Relaxed structures: GaAs0.25Sb0.75/In0.0625Al0.9375As on In0.275Al0.725As(001)

Each layer is strained to the substrate's lattice, and an alloy is one quasirandom cell.

Bulk GaAs0.25Sb0.75, strained in its (001) plane (4 As, 16 Ga and 12 Sb atoms), relaxed in r2SCAN+rVV10:
32
Lattice="8.1756 0 0 0 8.1756 0 0 0 12.3613" pbc="T T T"
Ga 0 3.992 0.689
Ga 4.086 3.978 0.711
Ga 0.083 0.092 0.784
Ga 3.997 0.104 0.802
As 2.025 0.065 2.289
Sb 6.142 0.051 2.302
Sb 6.146 4.034 2.293
Sb 2.028 4.053 2.288
Ga 2.039 6.238 3.722
Ga 6.129 6.13 3.815
Ga 1.962 1.967 3.853
Ga 6.23 2.043 3.952
As 0.029 2.027 5.38
Sb 4.073 2.03 5.387
Sb 0.02 6.145 5.376
Sb 4.062 6.148 5.381
Ga 0.002 0.105 6.887
Ga 0.018 3.979 6.869
Ga 4.089 0.014 6.983
Ga 4.073 4.075 6.962
Sb 2.022 0.053 8.524
Sb 6.156 0.053 8.522
Sb 2.022 4.027 8.527
Sb 6.154 4.031 8.524
Ga 2.026 6.129 10.013
Ga 6.147 6.143 10.035
Ga 2.043 2.039 10.212
Ga 6.13 2.024 10.229
As 0.014 2.019 11.622
As 4.071 2.019 11.623
Sb 4.072 6.148 11.609
Sb 0.014 6.15 11.615

Bulk In0.0625Al0.9375As, strained in its (001) plane (In0.0625Al0.9375As), relaxed in r2SCAN+rVV10:
{"group": "P-4m2", "cell": {"a": 8.176, "c": 11.2}, "sites": [["Al", "1b", 0.5, 0.5, 0], ["Al", "1c", 0.5, 0.5, 0.5], ["Al", "1d", 0, 0, 0.5], ["Al", "2g", 0, 0.5, 0.4996], ["Al", "2g", 0, 0.5, 0.9999], ["Al", "8l", 0.2517, 0.252, 0.2521], ["As", "4j", 0, 0.25, 0.375], ["As", "4j", 0, 0.2619, 0.8673], ["As", "4k", 0.25, 0.5, 0.1251], ["As", "4k", 0.2513, 0.5, 0.6229], ["In", "1a", 0, 0, 0]]}

A superlattice of the two layers (22 Al, 30 As, 24 Ga, 2 In and 18 Sb atoms), relaxed in r2SCAN:
96
Lattice="8.1756 0 0 0 8.1756 0 0 0 35.3648" pbc="T T T"
Ga 0.004 4.094 0.686
Ga 4.002 0.024 0.823
Ga 4.082 4.064 0.775
Ga 0.076 8.173 0.771
As 2.016 0.024 2.29
Sb 6.15 0.014 2.314
Sb 2.01 4.084 2.315
Sb 6.164 4.068 2.314
Ga 1.956 1.958 3.829
Ga 2.032 6.242 3.77
Ga 6.238 2.04 3.93
Ga 6.132 6.13 3.866
As 0.031 2.024 5.373
Sb 4.073 2.029 5.368
Sb 0.019 6.146 5.417
Sb 4.06 6.148 5.414
Ga 0.003 0.116 6.897
Ga 0.02 3.968 6.881
Ga 4.089 0.028 6.99
Ga 4.07 4.061 6.971
Sb 2.021 0.06 8.531
Sb 6.158 0.063 8.528
Sb 2.022 4.022 8.542
Sb 6.153 4.029 8.532
Ga 2.026 6.134 10.02
Ga 6.153 6.15 10.037
Ga 2.039 2.035 10.226
Ga 6.134 2.025 10.238
As 0.012 2.022 11.638
As 4.073 2.011 11.618
Sb 0.014 6.154 11.63
Sb 4.077 6.16 11.61
Ga 4.088 3.975 13.045
Ga 0 3.992 13.069
Ga 0.079 0.097 13.166
Ga 4.002 0.113 13.177
Sb 6.122 4.028 14.646
Sb 2.053 4.052 14.635
As 2.029 0.084 14.667
Sb 6.139 0.07 14.692
Ga 2.067 6.237 16.061
Ga 1.986 1.993 16.238
Ga 6.096 6.122 16.161
Ga 6.212 2.068 16.347
Sb 0.023 6.057 17.649
As 0.037 2.123 17.733
Sb 4.069 2.026 17.821
Sb 4.054 6.155 17.76
In 0 0.058 19.309
Al 0.028 4.01 19.29
Al 4.061 4.1 19.394
Al 4.086 8.164 19.44
As 6.157 4.077 20.723
As 2.016 4.076 20.773
As 2.104 0 20.863
As 6.07 0.002 20.856
Al 2.051 2.055 22.199
Al 6.123 2.066 22.181
Al 2.032 6.111 22.186
Al 6.144 6.102 22.167
As 4.092 6.114 23.55
As 8.171 2.045 23.568
As 4.092 2.055 23.576
As 8.171 6.125 23.575
Al 4.089 4.09 24.945
Al 4.091 8.167 24.944
Al 8.174 4.083 24.961
Al 8.172 8.175 24.959
As 2.058 4.086 26.326
As 6.117 4.086 26.326
As 2.048 8.172 26.347
As 6.128 8.172 26.348
Al 2.061 2.057 27.723
Al 6.115 2.056 27.72
Al 2.06 6.114 27.723
Al 6.115 6.116 27.72
As 4.091 2.046 29.14
As 8.173 2.141 29.06
As 8.173 6.031 29.056
As 4.091 6.127 29.137
Al 4.096 4.087 30.541
Al 8.167 4.089 30.546
Al 4.089 8.173 30.527
In 8.175 8.171 30.542
As 2.049 4.091 31.924
As 6.126 4.091 31.965
As 2.151 8.171 32.01
As 6.025 8.172 32.017
Al 2.061 2.061 33.33
Al 2.074 6.113 33.347
Al 6.111 2.042 33.365
Al 6.103 6.134 33.38
As 0.016 2.025 34.699
As 4.068 2.045 34.747
As 0.017 6.153 34.696
As 4.071 6.13 34.79
